Relaxed structures from a DFT study of the etch step (*N)2(*NH)Si(OH) + HF(g) → (*N)2(*NH)SiF + H2O(g) (HF replacing OH, with a neighbouring group of the surface as the proton's relay) on β-Si3N4(0001) with 6.0 OH and 6.0 NH per nm²

They can include metastable forms, forms that only their symmetry keeps from distorting, and reference structures, such as a clean host or a free molecule. Many lattices were held, and may come from another functional. Learned potentials proposed many of the starting structures, and made any amorphous part.

A slab (1 F, 35 H, 60 N, 8 O and 45 Si atoms), relaxed in r2SCAN+rVV10 with the first 60 atoms held:
149
Lattice="13.1581 0 0 -6.5791 11.3953 0 0 0 25" pbc="T T F"
H 10.907 0.976 6
H 6.859 1.361 6
H 1.971 1.461 6
H 4.328 4.775 6
H 0.28 5.159 6
H 8.55 5.26 6
H -2.251 8.573 6
H 6.859 8.958 6
H 1.971 9.058 6
H 4.546 1.866 6.36
H -0.657 2.727 6.36
H 9.269 3.005 6.359
H -2.033 5.664 6.36
H 5.922 6.525 6.36
H 2.689 6.803 6.359
H 4.546 9.463 6.36
H -0.657 10.323 6.36
H -3.89 10.602 6.359
N 8.772 0 7.197
Si 10.487 0.212 7.197
Si 7.731 1.379 7.197
Si 1.52 2.207 7.197
N -0.203 2.392 7.197
N 4.609 2.426 7.197
N 8.752 2.779 7.197
N 2.193 3.798 7.197
Si 3.908 4.011 7.197
Si 1.152 5.177 7.197
Si 8.099 6.006 7.197
N -1.97 6.225 7.197
N 6.376 6.191 7.197
N 2.173 6.577 7.197
N -4.386 7.597 7.197
Si -2.672 7.809 7.197
Si 7.731 8.975 7.197
Si 1.52 9.804 7.197
N -0.203 9.989 7.197
N 4.609 10.023 7.197
N -4.406 10.375 7.197
N 4.386 0 8.649
N 10.985 1.02 8.649
N 1.97 1.372 8.649
N 6.783 1.406 8.649
Si 5.059 1.591 8.649
Si -1.152 2.42 8.649
Si 9.251 3.586 8.649
N -2.193 3.799 8.649
N 4.406 4.818 8.649
N 0.203 5.205 8.649
N 8.549 5.171 8.649
Si -1.52 5.389 8.649
Si 5.427 6.218 8.649
Si 2.672 7.384 8.649
N 4.386 7.597 8.649
N -2.173 8.617 8.649
N 1.97 8.969 8.649
N 6.782 9.003 8.649
Si 5.059 9.188 8.649
Si -1.152 10.017 8.649
Si -3.908 11.183 8.649
N 8.773 0.003 10.115
Si 10.493 0.198 10.097
Si 7.739 1.39 10.1
Si 1.508 2.216 10.09
N -0.219 2.398 10.101
N 4.614 2.409 10.1
N 8.767 2.79 10.098
N 2.193 3.804 10.117
Si 3.915 3.996 10.096
Si 1.16 5.194 10.097
Si 8.083 6.004 10.098
N -1.965 6.21 10.1
N 6.357 6.188 10.1
N 2.185 6.593 10.1
N 8.771 7.592 10.117
Si -2.669 7.798 10.1
Si 7.737 8.981 10.095
Si 1.507 9.808 10.097
N -0.221 9.991 10.102
N 4.618 10.007 10.098
N -4.403 10.388 10.098
N 11 0.993 11.549
N 1.963 1.391 11.54
N 4.413 4.792 11.548
N 0.217 5.228 11.548
N 8.521 5.168 11.548
N 1.975 8.988 11.54
N 6.791 8.989 11.537
N 6.799 1.424 11.551
Si 5.08 1.579 11.562
Si -1.164 2.402 11.564
Si 9.245 3.597 11.565
Si -1.504 5.391 11.565
Si 5.413 6.201 11.562
Si 2.665 7.411 11.56
N -2.186 8.603 11.554
Si 5.076 9.18 11.56
Si -1.164 10.002 11.57
Si -3.919 11.197 11.56
N 4.379 -0.001 11.655
N -2.189 3.799 11.67
N 4.386 7.592 11.662
N -0.148 9.972 12.932
N -4.464 10.342 12.931
Si 10.472 0.218 13.015
Si 7.724 1.343 13.024
Si 1.538 2.239 12.972
N -0.159 2.411 12.977
N 4.565 2.45 12.96
N 8.756 2.724 12.964
Si 3.89 4.024 13.013
Si 1.148 5.172 13.013
Si 8.108 6.006 13.012
N 6.404 6.201 12.974
N -2.02 6.255 12.968
N 2.174 6.54 12.964
Si -2.704 7.834 13.01
Si 7.717 8.955 13.005
Si 1.535 9.811 13.013
N 4.578 10.04 12.968
N 2.189 3.809 13.143
N 8.756 7.589 13.144
N 2.199 11.391 13.139
H 9.527 2.628 13.627
H -0.46 3.136 13.631
H -2.496 5.627 13.619
H 2.936 6.466 13.639
H 6.107 6.929 13.628
H 4.113 9.419 13.632
H 4.201 1.82 13.67
H -0.625 10.165 13.806
H -3.978 10.595 13.783
F 2.045 1.398 14.237
H 11.856 1.381 14.249
H 8.464 4.224 14.234
H 5.261 5.207 14.233
H -0.565 5.77 14.225
O 10.932 1.089 14.318
O 6.776 1.353 14.349
H 6.092 2.036 14.304
O 4.347 4.884 14.323
O 0.161 5.127 14.313
O 8.641 5.178 14.317
H 1.826 8.058 14.291
O -2.204 8.7 14.317
O 6.756 8.903 14.327
O 2.067 8.997 14.327
H 6.044 9.563 14.274
H -2.732 8.543 15.107

A slab (1 F, 35 H, 60 N, 8 O and 45 Si atoms), relaxed in r2SCAN+rVV10 with the first 60 atoms held:
149
Lattice="13.1581 0 0 -6.5791 11.3953 0 0 0 25" pbc="T T F"
H 10.907 0.976 6
H 6.859 1.361 6
H 1.971 1.461 6
H 4.328 4.775 6
H 0.28 5.159 6
H 8.55 5.26 6
H -2.251 8.573 6
H 6.859 8.958 6
H 1.971 9.058 6
H 4.546 1.866 6.36
H -0.657 2.727 6.36
H 9.269 3.005 6.359
H -2.033 5.664 6.36
H 5.922 6.525 6.36
H 2.689 6.803 6.359
H 4.546 9.463 6.36
H -0.657 10.323 6.36
H -3.89 10.602 6.359
N 8.772 0 7.197
Si 10.487 0.212 7.197
Si 7.731 1.379 7.197
Si 1.52 2.207 7.197
N -0.203 2.392 7.197
N 4.609 2.426 7.197
N 8.752 2.779 7.197
N 2.193 3.798 7.197
Si 3.908 4.011 7.197
Si 1.152 5.177 7.197
Si 8.099 6.006 7.197
N -1.97 6.225 7.197
N 6.376 6.191 7.197
N 2.173 6.577 7.197
N -4.386 7.597 7.197
Si -2.672 7.809 7.197
Si 7.731 8.975 7.197
Si 1.52 9.804 7.197
N -0.203 9.989 7.197
N 4.609 10.023 7.197
N -4.406 10.375 7.197
N 4.386 0 8.649
N 10.985 1.02 8.649
N 1.97 1.372 8.649
N 6.783 1.406 8.649
Si 5.059 1.591 8.649
Si -1.152 2.42 8.649
Si 9.251 3.586 8.649
N -2.193 3.799 8.649
N 4.406 4.818 8.649
N 0.203 5.205 8.649
N 8.549 5.171 8.649
Si -1.52 5.389 8.649
Si 5.427 6.218 8.649
Si 2.672 7.384 8.649
N 4.386 7.597 8.649
N -2.173 8.617 8.649
N 1.97 8.969 8.649
N 6.782 9.003 8.649
Si 5.059 9.188 8.649
Si -1.152 10.017 8.649
Si -3.908 11.183 8.649
N 8.769 -0.001 10.116
Si 10.489 0.201 10.097
Si 7.74 1.39 10.097
Si 1.507 2.215 10.09
N -0.219 2.394 10.101
N 4.611 2.409 10.097
N 8.765 2.792 10.099
N 2.192 3.803 10.118
Si 3.913 3.997 10.095
Si 1.162 5.196 10.097
Si 8.087 6.006 10.096
N -1.963 6.207 10.1
N 6.361 6.189 10.096
N 2.188 6.593 10.101
N -4.381 7.594 10.119
Si -2.661 7.796 10.1
Si 7.739 8.978 10.098
Si 1.503 9.805 10.101
N -0.223 9.996 10.1
N 4.618 10.01 10.1
N -4.402 10.389 10.101
N 10.968 1.015 11.54
N 1.963 1.389 11.542
N 6.797 1.434 11.547
N 4.417 4.792 11.546
N 0.222 5.229 11.549
N 8.527 5.172 11.546
N -2.16 8.593 11.55
N 6.797 8.978 11.548
Si 5.077 1.585 11.558
Si -1.168 2.4 11.563
Si 9.25 3.601 11.562
Si -1.5 5.389 11.565
Si 5.415 6.204 11.555
Si 2.67 7.411 11.566
N 1.944 8.976 11.552
Si 5.078 9.188 11.565
Si -1.164 10.006 11.567
Si -3.921 11.196 11.565
N 4.381 0.001 11.662
N -2.187 3.8 11.667
N 4.39 7.595 11.655
N 4.593 10.08 12.927
N -4.446 10.335 12.941
Si 10.47 0.222 13.012
Si 7.731 1.362 13.013
Si 1.534 2.236 12.974
N -0.161 2.405 12.972
N 4.558 2.446 12.96
N 8.757 2.74 12.971
Si 3.89 4.026 13.011
Si 1.151 5.17 13.016
Si 8.12 6.012 13.008
N -2.011 6.247 12.967
N 6.413 6.207 12.964
N 2.183 6.535 12.968
Si -2.685 7.831 13.021
Si 7.729 8.955 13.002
Si 1.549 9.816 13.027
N -0.16 10.024 12.964
N 8.77 0.008 13.139
N 2.191 3.806 13.143
N -4.382 7.593 13.146
H 9.534 2.633 13.627
H -0.474 3.113 13.638
H -2.48 5.626 13.629
H 2.944 6.463 13.643
H 6.102 6.937 13.605
H -0.472 10.726 13.636
H 4.156 1.817 13.651
H 4.629 9.559 13.796
H -3.881 10.51 13.766
F 2.046 1.399 14.239
H 8.458 4.232 14.234
H 5.275 5.206 14.209
H -0.564 5.757 14.239
O 10.912 1.09 14.324
O 6.75 1.335 14.32
H 11.851 1.331 14.298
H 6.048 2.002 14.257
O 4.361 4.884 14.317
O 0.17 5.122 14.319
O 8.633 5.186 14.321
H 1.832 8.044 14.278
O -2.223 8.671 14.339
O 6.706 8.897 14.298
H -1.309 8.99 14.265
O 2.024 8.992 14.348
H 7.139 8.643 15.12

A slab (1 F, 35 H, 60 N, 8 O and 45 Si atoms), relaxed in r2SCAN+rVV10 with the first 60 atoms held:
149
Lattice="13.1581 0 0 -6.5791 11.3953 0 0 0 25" pbc="T T F"
H 10.907 0.976 6
H 6.859 1.361 6
H 1.971 1.461 6
H 4.328 4.775 6
H 0.28 5.159 6
H 8.55 5.26 6
H -2.251 8.573 6
H 6.859 8.958 6
H 1.971 9.058 6
H 4.546 1.866 6.36
H -0.657 2.727 6.36
H 9.269 3.005 6.359
H -2.033 5.664 6.36
H 5.922 6.525 6.36
H 2.689 6.803 6.359
H 4.546 9.463 6.36
H -0.657 10.323 6.36
H -3.89 10.602 6.359
N 8.772 0 7.197
Si 10.487 0.212 7.197
Si 7.731 1.379 7.197
Si 1.52 2.207 7.197
N -0.203 2.392 7.197
N 4.609 2.426 7.197
N 8.752 2.779 7.197
N 2.193 3.798 7.197
Si 3.908 4.011 7.197
Si 1.152 5.177 7.197
Si 8.099 6.006 7.197
N -1.97 6.225 7.197
N 6.376 6.191 7.197
N 2.173 6.577 7.197
N -4.386 7.597 7.197
Si -2.672 7.809 7.197
Si 7.731 8.975 7.197
Si 1.52 9.804 7.197
N -0.203 9.989 7.197
N 4.609 10.023 7.197
N -4.406 10.375 7.197
N 4.386 0 8.649
N 10.985 1.02 8.649
N 1.97 1.372 8.649
N 6.783 1.406 8.649
Si 5.059 1.591 8.649
Si -1.152 2.42 8.649
Si 9.251 3.586 8.649
N -2.193 3.799 8.649
N 4.406 4.818 8.649
N 0.203 5.205 8.649
N 8.549 5.171 8.649
Si -1.52 5.389 8.649
Si 5.427 6.218 8.649
Si 2.672 7.384 8.649
N 4.386 7.597 8.649
N -2.173 8.617 8.649
N 1.97 8.969 8.649
N 6.782 9.003 8.649
Si 5.059 9.188 8.649
Si -1.152 10.017 8.649
Si -3.908 11.183 8.649
N 8.772 0 10.12
Si 10.493 0.197 10.097
Si 7.741 1.391 10.097
Si 1.508 2.215 10.09
N -0.218 2.395 10.101
N 4.614 2.411 10.098
N 8.768 2.79 10.099
N 2.193 3.804 10.117
Si 3.914 3.999 10.096
Si 1.16 5.194 10.097
Si 8.085 6.007 10.098
N -1.965 6.206 10.099
N 6.358 6.192 10.099
N 2.186 6.592 10.1
N -4.384 7.595 10.116
Si -2.665 7.796 10.1
Si 7.739 8.983 10.097
Si 1.502 9.807 10.098
N -0.223 9.997 10.101
N 4.614 10.005 10.099
N -4.399 10.39 10.1
N 10.997 0.993 11.549
N 1.963 1.39 11.541
N 6.799 1.431 11.548
N 4.416 4.794 11.547
N 0.218 5.228 11.548
N 8.522 5.171 11.547
N -2.164 8.593 11.549
N 1.94 8.974 11.548
N 6.795 8.999 11.541
Si 5.078 1.586 11.559
Si -1.164 2.401 11.565
Si 9.247 3.604 11.563
Si -1.504 5.39 11.565
Si 5.416 6.206 11.563
Si 2.664 7.407 11.563
Si 5.081 9.181 11.562
Si -1.171 10.004 11.566
Si -3.92 11.196 11.567
N 4.382 0.004 11.661
N -2.188 3.796 11.666
N 4.383 7.596 11.661
N -4.449 10.34 12.939
Si 10.47 0.217 13.014
Si 7.734 1.359 13.012
Si 1.537 2.237 12.974
N -0.16 2.408 12.977
N 4.561 2.449 12.961
N 8.763 2.731 12.967
Si 3.89 4.027 13.012
Si 1.146 5.169 13.014
Si 8.116 6.015 13.015
N -2.017 6.249 12.965
N 6.41 6.213 12.971
N 2.176 6.537 12.97
Si -2.696 7.832 13.023
Si 7.727 8.956 13.013
Si 1.534 9.816 13.015
N -0.168 10.02 12.967
N 4.569 10.041 12.963
N 8.772 0 13.138
N 2.19 3.808 13.139
N 8.767 7.595 13.136
H 9.534 2.636 13.63
H -0.464 3.129 13.634
H -2.484 5.629 13.629
H 2.946 6.447 13.635
H 6.114 6.939 13.627
H 4.124 9.418 13.639
H -0.482 10.719 13.641
H 4.166 1.82 13.656
H -3.907 10.521 13.778
F 2.049 1.402 14.238
H 8.455 4.232 14.242
H 5.261 5.212 14.237
H -0.566 5.754 14.248
O 10.92 1.088 14.32
O 6.759 1.324 14.323
H 11.847 1.373 14.269
H 6.065 2 14.283
O 4.347 4.888 14.32
O 0.165 5.116 14.317
O 8.642 5.183 14.317
H 1.861 8.042 14.259
O -2.225 8.67 14.336
O 6.752 8.891 14.322
H -1.308 8.979 14.266
O 2.059 8.991 14.322
H 6.058 9.568 14.296
